Relaxed structures from a DFT study of gaseous SiMe(NHMe); name: methyl(methylamido)silicon

They can include metastable forms and fragments. An ion may have rearranged or come apart. Learned potentials proposed many of the starting structures.

The neutral form of SiMe(NHMe) (2 C, 7 H, 1 N and 1 Si atoms, singlet), relaxed in ωB97X-D3(BJ):
11
pbc="F F F"
Si -0.774 0.424 -0.893
C -2.03 0.46 0.542
H -2.648 1.361 0.481
H -1.595 0.403 1.544
H -2.715 -0.388 0.418
C 1.897 -0.4 -0.627
N 0.592 -0.137 -0.037
H 2.675 0.224 -0.177
H 2.187 -1.45 -0.513
H 1.855 -0.175 -1.694
H 0.556 -0.323 0.956

The cation of SiMe(NHMe) (2 C, 7 H, 1 N and 1 Si atoms, charge +1, doublet), relaxed in ωB97X-D3(BJ):
11
pbc="F F F"
Si 0.5 0.22 -1.346
C 1.183 1.52 -0.218
H 1.757 1.019 0.569
H 1.828 2.212 -0.761
H 0.341 2.065 0.222
C -0.971 -1.088 0.653
N -0.508 -0.934 -0.744
H -0.541 -0.304 1.275
H -0.654 -2.058 1.036
H -2.058 -1.014 0.687
H -0.878 -1.639 -1.372
